Relaxed structures from a DFT study of Re on W's site in free-standing monolayer WSe2 (2H) under 2% biaxial compression

They can include metastable forms and reference structures, such as a clean host or a free molecule. Learned potentials proposed many of the starting structures, and made any amorphous part.

A slab (ReSe72W35, charge +2, net moment 1 μB), relaxed in r2SCAN+rVV10:
108
Lattice="19.3992 0 0 -9.6996 16.8002 0 0 0 19" pbc="T T F"
Se -0.001 1.853 7.822
Se 3.233 1.866 7.81
Se 6.464 1.865 7.808
Se 9.698 1.869 7.808
Se 12.935 1.867 7.805
Se 16.167 1.865 7.806
Se -1.613 4.666 7.806
Se 1.614 4.664 7.805
Se 4.848 4.667 7.809
Se 8.084 4.667 7.809
Se 11.315 4.665 7.808
Se 14.548 4.667 7.809
Se -3.235 7.464 7.808
Se -0.001 7.466 7.811
Se 3.236 7.464 7.81
Se 6.467 7.465 7.809
Se 9.698 7.468 7.808
Se 12.934 7.467 7.808
Se -4.853 10.268 7.808
Se -1.616 10.267 7.81
Se 1.617 10.265 7.809
Se 4.85 10.268 7.809
Se 8.085 10.267 7.807
Se 11.315 10.266 7.809
Se -6.465 13.07 7.809
Se -3.235 13.065 7.809
Se -0.002 13.069 7.808
Se 3.235 13.067 7.806
Se 6.467 13.068 7.808
Se 9.699 13.069 7.805
Se -8.096 15.873 7.822
Se -4.853 15.867 7.805
Se -1.618 15.869 7.811
Se 1.617 15.866 7.809
Se 4.851 15.867 7.807
Se 8.098 15.875 7.818
Re 0 0 9.499
W 6.46 0 9.5
W 9.701 0.004 9.499
W 12.934 0.004 9.498
W -1.617 2.798 9.499
W 1.614 2.799 9.5
W 4.851 2.801 9.501
W 8.079 2.799 9.5
W 11.319 2.797 9.499
W 14.551 2.798 9.498
W -3.23 5.595 9.499
W 0.004 5.596 9.5
W 3.228 5.594 9.5
W 6.466 5.597 9.5
W 9.702 5.603 9.5
W 12.929 5.601 9.499
W -4.849 8.402 9.5
W -1.622 8.399 9.5
W 1.619 8.397 9.5
W 4.853 8.401 9.5
W 8.082 8.402 9.5
W 11.316 8.397 9.5
W -3.235 11.197 9.5
W 0.002 11.203 9.499
W 3.232 11.202 9.499
W 6.471 11.198 9.499
W 9.699 11.205 9.499
W 12.929 11.203 9.5
W -4.85 14.006 9.5
W -1.62 14.001 9.5
W 1.62 13.997 9.499
W 4.85 14.002 9.498
W 8.085 14.007 9.498
W 11.313 14.002 9.499
W -6.471 16.797 9.5
W 6.474 16.797 9.498
Se -0.002 1.853 11.176
Se 3.233 1.866 11.191
Se 6.465 1.865 11.193
Se 9.699 1.869 11.191
Se 12.935 1.867 11.192
Se 16.166 1.864 11.191
Se -1.613 4.665 11.192
Se 1.614 4.664 11.195
Se 4.848 4.667 11.192
Se 8.085 4.667 11.191
Se 11.316 4.665 11.191
Se 14.548 4.666 11.189
Se -3.235 7.463 11.191
Se -0.001 7.466 11.189
Se 3.236 7.465 11.19
Se 6.467 7.465 11.191
Se 9.698 7.468 11.192
Se 12.934 7.467 11.191
Se -4.853 10.268 11.191
Se -1.616 10.267 11.19
Se 1.617 10.265 11.19
Se 4.85 10.269 11.19
Se 8.085 10.268 11.192
Se 11.314 10.266 11.19
Se -6.466 13.07 11.191
Se -3.235 13.066 11.19
Se -0.001 13.069 11.19
Se 3.235 13.067 11.191
Se 6.467 13.068 11.188
Se 9.698 13.069 11.193
Se -8.097 15.873 11.177
Se -4.853 15.867 11.195
Se -1.617 15.869 11.189
Se 1.618 15.866 11.188
Se 4.851 15.868 11.189
Se 8.097 15.875 11.178

A slab (ReSe72W35, charge +1), relaxed in r2SCAN+rVV10:
108
Lattice="19.3992 0 0 -9.6996 16.8002 0 0 0 19" pbc="T T F"
Se 0.001 1.852 7.824
Se 3.233 1.865 7.809
Se 6.466 1.866 7.809
Se 9.7 1.867 7.809
Se 12.933 1.867 7.81
Se 16.167 1.866 7.81
Se -1.616 4.665 7.81
Se 1.614 4.665 7.809
Se 4.849 4.665 7.809
Se 8.082 4.666 7.809
Se 11.315 4.667 7.81
Se 14.548 4.666 7.81
Se -3.234 7.465 7.811
Se 0 7.466 7.81
Se 3.233 7.465 7.811
Se 6.466 7.466 7.81
Se 9.699 7.466 7.809
Se 12.931 7.466 7.809
Se -4.852 10.267 7.81
Se -1.616 10.266 7.81
Se 1.618 10.266 7.811
Se 4.852 10.267 7.811
Se 8.083 10.267 7.81
Se 11.314 10.267 7.81
Se -6.465 13.067 7.809
Se -3.232 13.066 7.81
Se 0.002 13.067 7.81
Se 3.235 13.068 7.811
Se 6.466 13.07 7.81
Se 9.699 13.068 7.809
Se -8.093 15.872 7.824
Se -4.849 15.863 7.807
Se -1.616 15.867 7.81
Se 1.619 15.868 7.811
Se 4.853 15.867 7.81
Se 8.097 15.875 7.826
Re 0.002 0 9.501
W 6.464 0 9.499
W 9.7 0.002 9.5
W 12.938 0.002 9.501
W 16.17 0 9.502
W -1.613 2.797 9.501
W 1.615 2.797 9.5
W 4.849 2.799 9.499
W 8.082 2.8 9.499
W 11.316 2.8 9.5
W 14.55 2.8 9.501
W -0.001 5.598 9.5
W 3.232 5.595 9.5
W 6.465 5.599 9.499
W 9.699 5.6 9.499
W 12.932 5.6 9.5
W 16.165 5.595 9.5
W -1.617 8.398 9.5
W 1.616 8.398 9.5
W 4.851 8.399 9.5
W 8.083 8.4 9.5
W 11.315 8.4 9.5
W 14.547 8.399 9.499
W -3.234 11.199 9.499
W 0.001 11.2 9.5
W 3.235 11.201 9.5
W 6.469 11.203 9.501
W 9.698 11.202 9.5
W 12.929 11.201 9.5
W -8.083 14.002 9.5
W -4.85 14 9.499
W -1.616 14 9.5
W 1.619 14.001 9.5
W 4.853 14.003 9.501
W 8.084 14.004 9.502
W -6.466 16.797 9.5
Se 0.001 1.852 11.177
Se 3.234 1.865 11.19
Se 6.466 1.866 11.189
Se 9.699 1.867 11.19
Se 12.932 1.868 11.191
Se 16.166 1.867 11.192
Se -1.616 4.666 11.191
Se 1.614 4.665 11.191
Se 4.85 4.665 11.19
Se 8.082 4.666 11.189
Se 11.315 4.667 11.19
Se 14.548 4.667 11.191
Se -3.235 7.465 11.189
Se -0.001 7.466 11.19
Se 3.233 7.464 11.189
Se 6.467 7.466 11.19
Se 9.699 7.466 11.19
Se 12.931 7.467 11.19
Se -4.851 10.266 11.189
Se -1.617 10.266 11.189
Se 1.617 10.266 11.189
Se 4.851 10.267 11.19
Se 8.083 10.266 11.19
Se 11.315 10.266 11.19
Se -6.465 13.067 11.191
Se -3.232 13.066 11.189
Se 0.002 13.067 11.19
Se 3.234 13.067 11.19
Se 6.466 13.069 11.192
Se 9.7 13.067 11.192
Se -8.092 15.872 11.176
Se -4.848 15.863 11.192
Se -1.616 15.867 11.189
Se 1.618 15.868 11.19
Se 4.852 15.867 11.193
Se 8.098 15.875 11.177

A slab (ReSe72W35, net moment 1 μB), relaxed in r2SCAN+rVV10:
108
Lattice="19.3992 0 0 -9.6996 16.8002 0 0 0 19" pbc="T T F"
Se 3.226 1.858 7.812
Se 6.464 1.864 7.809
Se 9.694 1.868 7.811
Se 12.921 1.871 7.809
Se 16.14 1.881 7.804
Se -1.615 4.669 7.793
Se 1.608 4.652 7.809
Se 4.845 4.66 7.814
Se 8.079 4.668 7.812
Se 11.311 4.67 7.81
Se 14.54 4.674 7.809
Se -3.234 7.461 7.813
Se 0.001 7.461 7.814
Se 3.232 7.461 7.812
Se 6.465 7.468 7.811
Se 9.697 7.47 7.812
Se 12.93 7.471 7.811
Se -4.845 10.264 7.81
Se -1.613 10.263 7.811
Se 1.621 10.264 7.81
Se 4.854 10.27 7.812
Se 8.086 10.275 7.814
Se 11.317 10.271 7.809
Se -6.458 13.062 7.814
Se -3.226 13.063 7.809
Se 0.005 13.065 7.811
Se 3.238 13.069 7.813
Se 6.475 13.082 7.809
Se 9.704 13.078 7.812
Se -8.046 15.845 7.763
Se -4.842 15.863 7.814
Se -1.612 15.865 7.81
Se 1.621 15.87 7.813
Se 4.848 15.865 7.793
Se -0.025 1.823 7.852
Se 8.107 15.909 7.851
W 6.473 0 9.5
W 9.699 0.001 9.5
W 12.944 -0.001 9.5
W 16.114 0.034 9.5
W 1.61 2.79 9.5
W 4.847 2.789 9.5
W 8.077 2.8 9.5
W 11.307 2.803 9.5
W 14.533 2.809 9.5
W 17.727 2.829 9.5
W -3.226 5.591 9.5
W -0.005 5.589 9.5
W 3.225 5.591 9.5
W 6.462 5.601 9.5
W 9.696 5.602 9.5
W 12.926 5.606 9.5
W -4.851 8.4 9.5
W -1.616 8.397 9.5
W 1.618 8.398 9.5
W 4.851 8.4 9.5
W 8.081 8.404 9.5
W 11.314 8.405 9.5
W -6.463 11.195 9.5
W -3.229 11.199 9.5
W 0.005 11.197 9.5
W 3.236 11.2 9.5
W 6.47 11.213 9.5
W 9.708 11.209 9.5
W -8.069 14.024 9.5
W -4.839 13.994 9.5
W -1.613 13.998 9.5
W 1.619 14.002 9.5
W 4.857 14.01 9.5
W 8.088 14.01 9.5
Re -9.566 16.722 9.5
W -6.48 16.776 9.5
Se -0.025 1.823 11.148
Se 8.108 15.909 11.149
Se 3.226 1.858 11.188
Se 6.464 1.864 11.191
Se 9.694 1.868 11.189
Se 12.921 1.871 11.19
Se 16.14 1.881 11.196
Se -1.615 4.669 11.207
Se 1.608 4.652 11.191
Se 4.844 4.66 11.186
Se 8.079 4.668 11.189
Se 11.311 4.67 11.19
Se 14.54 4.674 11.19
Se -3.234 7.461 11.186
Se 0.001 7.462 11.186
Se 3.232 7.462 11.188
Se 6.465 7.468 11.19
Se 9.697 7.47 11.189
Se 12.93 7.471 11.189
Se -4.845 10.264 11.19
Se -1.613 10.263 11.189
Se 1.62 10.265 11.19
Se 4.854 10.27 11.188
Se 8.086 10.275 11.186
Se 11.317 10.271 11.191
Se -6.458 13.062 11.186
Se -3.226 13.063 11.191
Se 0.005 13.065 11.188
Se 3.238 13.069 11.186
Se 6.475 13.082 11.191
Se 9.704 13.078 11.188
Se -8.045 15.845 11.237
Se -4.842 15.863 11.186
Se -1.612 15.865 11.19
Se 1.621 15.87 11.186
Se 4.848 15.865 11.207

A slab (ReSe72W35, charge +1), relaxed in HSE06:
108
Lattice="19.3288 0 0 -9.6644 16.7392 0 0 0 19" pbc="T T F"
Se 0 1.845 7.828
Se 3.221 1.858 7.813
Se 6.443 1.86 7.814
Se 9.665 1.861 7.814
Se 12.887 1.861 7.814
Se 16.108 1.86 7.814
Se -1.61 4.649 7.814
Se 1.608 4.649 7.813
Se 4.832 4.649 7.813
Se 8.053 4.649 7.814
Se 11.275 4.65 7.814
Se 14.496 4.649 7.815
Se -3.222 7.438 7.815
Se 0 7.439 7.815
Se 3.222 7.438 7.815
Se 6.443 7.439 7.813
Se 9.664 7.439 7.814
Se 12.885 7.439 7.814
Se -4.833 10.229 7.815
Se -1.61 10.228 7.815
Se 1.612 10.229 7.815
Se 4.834 10.23 7.815
Se 8.054 10.23 7.813
Se 11.274 10.229 7.814
Se -6.442 13.02 7.812
Se -3.219 13.018 7.814
Se 0.002 13.019 7.814
Se 3.223 13.02 7.815
Se 6.443 13.022 7.813
Se 9.664 13.021 7.812
Se -8.066 15.816 7.828
Se -4.832 15.807 7.812
Se -1.61 15.81 7.814
Se 1.613 15.811 7.815
Se 4.835 15.809 7.813
Se 8.068 15.818 7.829
Re 0.001 0 9.5
W 6.44 0 9.499
W 9.665 0.002 9.5
W 12.891 0.002 9.501
W 16.113 -0.001 9.501
W -1.606 2.787 9.501
W 1.607 2.787 9.5
W 4.83 2.788 9.5
W 8.053 2.79 9.5
W 11.275 2.79 9.5
W 14.498 2.789 9.501
W -0.001 5.578 9.501
W 3.22 5.575 9.5
W 6.442 5.579 9.5
W 9.664 5.58 9.5
W 12.885 5.579 9.501
W 16.107 5.575 9.501
W -1.611 8.368 9.501
W 1.611 8.368 9.5
W 4.834 8.369 9.5
W 8.054 8.37 9.5
W 11.274 8.37 9.5
W 14.495 8.368 9.5
W -3.222 11.159 9.5
W 0.001 11.159 9.5
W 3.224 11.16 9.5
W 6.446 11.163 9.5
W 9.664 11.162 9.499
W 12.883 11.161 9.5
W -4.832 13.949 9.499
W -1.61 13.95 9.5
W -8.053 13.953 9.499
W 1.613 13.951 9.5
W 4.835 13.952 9.5
W 8.055 13.955 9.5
W -6.445 16.736 9.499
Se 0.001 1.844 11.172
Se 3.221 1.858 11.186
Se 6.442 1.859 11.186
Se 9.664 1.861 11.186
Se 12.886 1.861 11.187
Se 16.108 1.86 11.188
Se -1.61 4.649 11.188
Se 1.609 4.649 11.187
Se 4.832 4.648 11.186
Se 8.053 4.649 11.186
Se 14.496 4.65 11.187
Se 11.274 4.65 11.187
Se -3.223 7.438 11.186
Se 0 7.44 11.187
Se 3.222 7.438 11.185
Se 6.443 7.439 11.186
Se 9.664 7.439 11.186
Se 12.884 7.44 11.187
Se -4.834 10.229 11.185
Se -1.61 10.229 11.186
Se 1.612 10.229 11.186
Se 4.834 10.23 11.185
Se 8.054 10.23 11.186
Se 11.274 10.23 11.186
Se -6.442 13.02 11.186
Se -3.22 13.018 11.185
Se 0.002 13.02 11.186
Se 3.223 13.02 11.186
Se 6.444 13.022 11.187
Se 9.665 13.02 11.187
Se -8.066 15.816 11.171
Se -4.832 15.806 11.187
Se -1.61 15.81 11.185
Se 1.612 15.811 11.185
Se 4.835 15.809 11.188
Se 8.069 15.818 11.172

A slab (ReSe72W35, charge -1), relaxed in r2SCAN+rVV10:
108
Lattice="19.3992 0 0 -9.6996 16.8002 0 0 0 19" pbc="T T F"
Se -8.016 15.828 7.681
Se 3.217 1.845 7.812
Se 6.461 1.861 7.806
Se 9.688 1.867 7.811
Se 12.911 1.875 7.807
Se 16.117 1.895 7.802
Se 1.601 4.636 7.809
Se -1.617 4.669 7.778
Se 4.836 4.652 7.818
Se 8.073 4.668 7.813
Se 11.306 4.672 7.81
Se 14.531 4.681 7.807
Se -3.235 7.458 7.816
Se 0 7.455 7.817
Se 3.23 7.458 7.812
Se 6.462 7.469 7.812
Se 9.694 7.474 7.813
Se 12.927 7.476 7.811
Se -4.843 10.264 7.809
Se -1.611 10.261 7.812
Se 1.623 10.263 7.81
Se 4.856 10.273 7.812
Se 8.089 10.285 7.818
Se 11.318 10.274 7.806
Se -6.459 13.063 7.823
Se -3.223 13.06 7.806
Se 0.008 13.064 7.812
Se 3.243 13.072 7.817
Se 6.485 13.095 7.809
Se 9.71 13.092 7.812
Se -4.844 15.862 7.823
Se -1.611 15.861 7.809
Se 1.623 15.872 7.816
Se 4.847 15.866 7.778
Se -0.049 1.79 7.881
Se 8.124 15.947 7.88
W 6.481 0.002 9.5
W 9.697 -0.001 9.5
W 16.073 0.058 9.5
W 1.603 2.78 9.5
W 4.846 2.775 9.5
W 8.071 2.799 9.5
W 11.298 2.806 9.5
W 14.518 2.818 9.5
W 17.685 2.85 9.5
W -3.222 5.584 9.5
W -0.011 5.578 9.5
W 3.215 5.585 9.5
W 6.457 5.6 9.5
W 9.692 5.604 9.5
W 12.919 5.612 9.5
W -4.851 8.402 9.5
W -1.616 8.395 9.5
W 1.619 8.397 9.5
W 4.849 8.4 9.5
W 8.078 8.408 9.5
W 11.311 8.411 9.5
W -3.227 11.198 9.5
W 0.008 11.195 9.5
W 3.237 11.2 9.5
W 6.47 11.223 9.5
W 9.719 11.216 9.5
W 12.938 11.186 9.5
W -4.83 13.989 9.5
W -1.612 13.995 9.5
W 1.621 14.002 9.5
W 4.863 14.02 9.5
W 8.094 14.022 9.5
W -8.061 14.074 9.5
Re -9.447 16.653 9.5
W -6.52 16.744 9.5
W 3.252 16.798 9.5
Se -0.049 1.79 11.12
Se 8.124 15.947 11.119
Se 3.217 1.845 11.188
Se 6.461 1.861 11.194
Se 9.688 1.867 11.188
Se 12.911 1.875 11.192
Se 16.117 1.895 11.198
Se 1.601 4.636 11.191
Se -1.617 4.669 11.222
Se 4.836 4.652 11.182
Se 8.073 4.668 11.187
Se 11.306 4.672 11.189
Se 14.531 4.681 11.192
Se -3.235 7.458 11.183
Se 0 7.455 11.183
Se 3.23 7.458 11.187
Se 6.462 7.469 11.188
Se 9.694 7.474 11.187
Se 12.927 7.476 11.188
Se -4.842 10.264 11.191
Se -1.611 10.261 11.188
Se 1.623 10.263 11.19
Se 4.856 10.273 11.187
Se 8.089 10.285 11.182
Se 11.318 10.274 11.194
Se -6.459 13.063 11.177
Se -3.223 13.06 11.193
Se 0.008 13.064 11.188
Se 3.243 13.072 11.183
Se 6.485 13.095 11.191
Se 9.71 13.091 11.188
Se -4.844 15.862 11.177
Se -1.611 15.861 11.191
Se 1.623 15.872 11.184
Se 4.847 15.866 11.222
Se -8.016 15.828 11.319

A slab (ReSe72W35, charge -1, net moment 2 μB), relaxed in r2SCAN+rVV10:
108
Lattice="19.3992 0 0 -9.6996 16.8002 0 0 0 19" pbc="T T F"
Se -0.017 1.862 7.799
Se 3.23 1.863 7.808
Se 6.462 1.863 7.809
Se 9.696 1.865 7.81
Se 12.93 1.867 7.814
Se 16.157 1.87 7.806
Se -1.613 4.665 7.804
Se 1.612 4.652 7.814
Se 4.845 4.663 7.813
Se 8.081 4.667 7.814
Se 11.315 4.667 7.81
Se 14.543 4.669 7.807
Se -3.236 7.461 7.813
Se -0.001 7.464 7.81
Se 3.232 7.467 7.813
Se 6.464 7.467 7.809
Se 9.696 7.47 7.809
Se 12.931 7.467 7.811
Se -4.851 10.268 7.812
Se -1.616 10.266 7.814
Se 1.618 10.266 7.809
Se 4.854 10.272 7.815
Se 8.084 10.271 7.813
Se 11.313 10.266 7.808
Se -6.469 13.073 7.818
Se -3.23 13.064 7.807
Se -0.001 13.067 7.807
Se 3.237 13.068 7.815
Se 6.458 13.073 7.78
Se 9.696 13.07 7.81
Se -8.059 15.854 7.769
Se -4.853 15.868 7.812
Se -1.614 15.864 7.811
Se 1.622 15.866 7.815
Se 4.854 15.858 7.788
Se 8.136 15.9 7.873
Re 0.145 0.033 9.5
W 6.468 0 9.5
W 9.699 0.001 9.5
W 16.115 0.018 9.5
W 1.598 2.779 9.5
W 4.847 2.794 9.5
W 8.079 2.795 9.5
W 11.308 2.801 9.5
W 14.548 2.806 9.5
W 17.756 2.807 9.5
W -0.002 5.597 9.5
W 3.23 5.597 9.5
W 6.462 5.601 9.5
W 9.702 5.605 9.5
W 12.928 5.602 9.5
W 16.168 5.591 9.5
W -1.617 8.394 9.5
W 1.613 8.401 9.5
W 4.853 8.399 9.5
W 8.078 8.399 9.5
W 11.312 8.398 9.5
W 14.547 8.4 9.5
W -3.235 11.202 9.5
W 0.006 11.204 9.5
W 3.231 11.199 9.5
W 6.467 11.228 9.5
W 9.706 11.204 9.5
W 12.928 11.198 9.5
W -8.093 14.017 9.5
W -4.84 14 9.5
W -1.617 13.996 9.5
W 1.613 13.996 9.5
W 4.866 14.005 9.5
W 8.055 13.951 9.5
W -6.485 16.788 9.5
W 3.252 16.789 9.5
Se 8.135 15.9 11.127
Se -0.017 1.862 11.201
Se 3.23 1.863 11.192
Se 6.462 1.863 11.191
Se 9.696 1.865 11.19
Se 12.93 1.867 11.186
Se 16.157 1.87 11.193
Se -1.613 4.665 11.196
Se 1.612 4.652 11.185
Se 4.845 4.663 11.187
Se 8.081 4.667 11.186
Se 11.315 4.666 11.19
Se 14.544 4.669 11.193
Se -3.236 7.461 11.187
Se -0.001 7.464 11.19
Se 3.231 7.467 11.188
Se 6.464 7.467 11.191
Se 9.696 7.47 11.191
Se 12.931 7.467 11.189
Se -4.851 10.268 11.188
Se -1.616 10.266 11.186
Se 1.618 10.266 11.191
Se 4.854 10.272 11.185
Se 8.084 10.271 11.187
Se 11.313 10.266 11.193
Se -6.469 13.073 11.182
Se -3.23 13.064 11.193
Se 0 13.067 11.193
Se 3.237 13.068 11.185
Se 6.457 13.073 11.22
Se 9.696 13.07 11.19
Se -8.059 15.854 11.231
Se -4.853 15.868 11.187
Se -1.614 15.864 11.189
Se 1.622 15.866 11.185
Se 4.855 15.858 11.211

A slab (ReSe72W35, charge -1, net moment 2 μB), relaxed in HSE06:
108
Lattice="19.3288 0 0 -9.6644 16.7392 0 0 0 19" pbc="T T F"
Se -0.013 1.87 7.798
Se 3.218 1.858 7.814
Se 6.44 1.858 7.815
Se 9.662 1.858 7.814
Se 12.883 1.857 7.817
Se 16.098 1.864 7.813
Se 1.607 4.643 7.817
Se 4.828 4.647 7.816
Se 8.052 4.649 7.817
Se 11.274 4.648 7.815
Se -1.609 4.651 7.809
Se 14.492 4.651 7.812
Se -3.223 7.436 7.816
Se -0.001 7.439 7.814
Se 3.219 7.44 7.814
Se 6.44 7.44 7.814
Se 9.661 7.442 7.815
Se 12.884 7.44 7.815
Se -4.834 10.229 7.815
Se -1.611 10.228 7.816
Se 1.611 10.229 7.813
Se 4.835 10.233 7.819
Se 8.051 10.233 7.817
Se 11.272 10.228 7.811
Se -6.442 13.021 7.817
Se -3.219 13.017 7.813
Se 0.001 13.018 7.813
Se 3.224 13.021 7.821
Se 6.43 13.023 7.779
Se 9.664 13.019 7.817
Se -8.026 15.791 7.779
Se -4.831 15.808 7.816
Se -1.608 15.807 7.815
Se 1.617 15.809 7.818
Se 4.837 15.799 7.79
Se 8.124 15.846 7.894
W 6.447 -0.001 9.5
W 9.665 -0.001 9.5
W 16.048 0.017 9.5
Re 0.167 0.064 9.5
W 1.595 2.783 9.5
W 4.83 2.787 9.5
W 8.051 2.787 9.5
W 11.27 2.788 9.5
W 14.492 2.795 9.5
W 17.692 2.802 9.5
W -3.22 5.575 9.5
W -0.002 5.58 9.5
W 3.218 5.581 9.5
W 6.439 5.58 9.5
W 9.664 5.581 9.5
W 12.883 5.581 9.5
W -1.612 8.367 9.5
W 1.609 8.37 9.5
W 4.831 8.368 9.5
W 8.048 8.369 9.5
W 11.273 8.37 9.5
W 14.495 8.369 9.5
W -3.222 11.159 9.5
W 0.002 11.16 9.5
W 3.219 11.157 9.5
W 6.439 11.186 9.5
W 9.669 11.158 9.5
W 12.883 11.159 9.5
W -8.054 13.948 9.5
W -4.826 13.947 9.5
W -1.61 13.946 9.5
W 1.608 13.948 9.5
W 8.016 13.883 9.5
W 4.847 13.953 9.5
W -6.45 16.726 9.5
W 3.239 16.726 9.5
Se 8.124 15.846 11.106
Se -0.014 1.87 11.202
Se 3.218 1.858 11.185
Se 6.44 1.858 11.185
Se 9.662 1.858 11.185
Se 12.883 1.857 11.183
Se 16.098 1.864 11.187
Se 1.607 4.643 11.183
Se 4.828 4.647 11.183
Se 8.052 4.649 11.183
Se 11.274 4.648 11.184
Se -1.609 4.651 11.191
Se 14.492 4.651 11.188
Se -3.223 7.437 11.183
Se -0.001 7.44 11.185
Se 3.219 7.44 11.185
Se 6.44 7.44 11.185
Se 9.661 7.442 11.184
Se 12.884 7.44 11.184
Se -4.834 10.229 11.184
Se -1.611 10.228 11.183
Se 1.611 10.229 11.187
Se 4.835 10.233 11.181
Se 8.051 10.233 11.182
Se 11.273 10.228 11.188
Se -6.442 13.021 11.183
Se -3.219 13.017 11.187
Se 0 13.018 11.186
Se 3.224 13.021 11.179
Se 6.43 13.023 11.221
Se 9.664 13.018 11.183
Se -8.026 15.791 11.221
Se -4.831 15.808 11.183
Se -1.608 15.806 11.185
Se 1.617 15.809 11.182
Se 4.836 15.799 11.21

A slab (ReSe72W35, charge -1), relaxed in HSE06:
108
Lattice="19.3288 0 0 -9.6644 16.7392 0 0 0 19" pbc="T T F"
Se -0.008 1.877 7.788
Se 3.222 1.859 7.815
Se 6.441 1.858 7.815
Se 9.664 1.858 7.815
Se 12.886 1.857 7.817
Se 16.105 1.861 7.816
Se -1.607 4.647 7.813
Se 1.61 4.642 7.817
Se 4.829 4.648 7.816
Se 11.276 4.648 7.815
Se 14.493 4.649 7.811
Se 8.053 4.65 7.817
Se -3.223 7.435 7.817
Se -0.001 7.439 7.814
Se 3.22 7.441 7.814
Se 6.441 7.441 7.815
Se 9.662 7.443 7.816
Se 12.885 7.44 7.816
Se -4.835 10.23 7.816
Se -1.611 10.228 7.817
Se 1.61 10.228 7.813
Se 4.834 10.233 7.818
Se 8.052 10.235 7.817
Se 11.272 10.231 7.811
Se -6.443 13.023 7.817
Se -3.219 13.018 7.813
Se 0 13.018 7.813
Se 3.223 13.02 7.822
Se 6.427 13.021 7.777
Se 9.664 13.026 7.82
Se -8.023 15.793 7.775
Se -4.831 15.811 7.816
Se -1.607 15.807 7.814
Se 1.616 15.809 7.817
Se 4.832 15.798 7.786
Se 8.13 15.85 7.903
W 6.449 -0.001 9.5
W 9.666 -0.001 9.5
W 16.045 0.007 9.5
Re 0.178 0.078 9.5
W 1.591 2.78 9.5
W 4.833 2.789 9.5
W 8.052 2.787 9.5
W 11.272 2.788 9.5
W 14.495 2.795 9.5
W 17.708 2.793 9.5
W 0.001 5.58 9.5
W 3.221 5.582 9.5
W 6.44 5.581 9.5
W 9.666 5.582 9.5
W 12.884 5.58 9.5
W 16.107 5.573 9.5
W -4.834 8.369 9.5
W -1.612 8.366 9.5
W 1.609 8.37 9.5
W 4.831 8.369 9.5
W 8.049 8.371 9.5
W 11.273 8.371 9.5
W -3.223 11.16 9.5
W 0.003 11.16 9.5
W 3.218 11.155 9.5
W 6.438 11.185 9.5
W 9.669 11.16 9.5
W 12.881 11.16 9.5
W -4.827 13.949 9.5
W -1.61 13.946 9.5
W 1.606 13.948 9.5
W 8.009 13.887 9.5
W -8.05 13.96 9.5
W 4.846 13.954 9.5
W -6.454 16.724 9.5
W 3.239 16.724 9.5
Se 8.13 15.85 11.097
Se -0.008 1.877 11.212
Se 3.222 1.859 11.186
Se 6.441 1.858 11.185
Se 9.664 1.858 11.185
Se 12.886 1.857 11.183
Se 16.105 1.861 11.184
Se -1.608 4.647 11.187
Se 1.61 4.642 11.183
Se 4.829 4.648 11.184
Se 11.276 4.648 11.185
Se 14.493 4.649 11.188
Se 8.053 4.65 11.183
Se -3.223 7.435 11.183
Se -0.001 7.439 11.186
Se 3.22 7.441 11.186
Se 6.441 7.441 11.185
Se 9.662 7.443 11.185
Se 12.885 7.44 11.184
Se -4.835 10.23 11.184
Se -1.611 10.228 11.183
Se 1.61 10.228 11.187
Se 4.834 10.233 11.182
Se 8.052 10.235 11.183
Se 11.272 10.231 11.189
Se -6.443 13.023 11.183
Se -3.219 13.018 11.187
Se 0 13.018 11.187
Se 3.223 13.02 11.178
Se 6.427 13.022 11.223
Se 9.664 13.026 11.18
Se -8.023 15.793 11.225
Se -4.831 15.811 11.184
Se -1.607 15.807 11.186
Se 1.616 15.809 11.182
Se 4.832 15.798 11.214
